Relaxed structures from a DFT study of the gas-phase silylation SiH(N(CH3)2)3 + SiH4 → CH3N(CH3)SiH(SiH3)N(CH3)CH3 + HN(CH3)2

They can include metastable forms and fragments. Learned potentials proposed many of the starting structures.

A free molecule (4 C, 16 H, 2 N and 2 Si atoms, singlet), relaxed in ωB97X-D3(BJ):
24
pbc="F F F"
C -2.193 -0.325 -0.989
H -2.537 -0.887 -1.879
H -3.041 -0.263 -0.282
H -1.942 0.699 -1.301
N -1.042 -0.951 -0.363
C -1.298 -2.293 0.114
H -1.566 -2.987 -0.707
H -2.131 -2.3 0.841
H -0.413 -2.706 0.621
Si 0.512 -0.247 -0.55
H 0.996 -0.168 -1.963
Si 2.036 -1.512 0.697
H 1.62 -1.62 2.125
H 3.361 -0.828 0.663
H 2.229 -2.896 0.178
N 0.442 1.4 -0.058
C 1.219 2.444 -0.694
H 1.521 2.133 -1.705
H 2.136 2.694 -0.125
H 0.624 3.372 -0.788
C -0.031 1.741 1.27
H 0.801 1.954 1.97
H -0.623 0.91 1.683
H -0.68 2.635 1.241
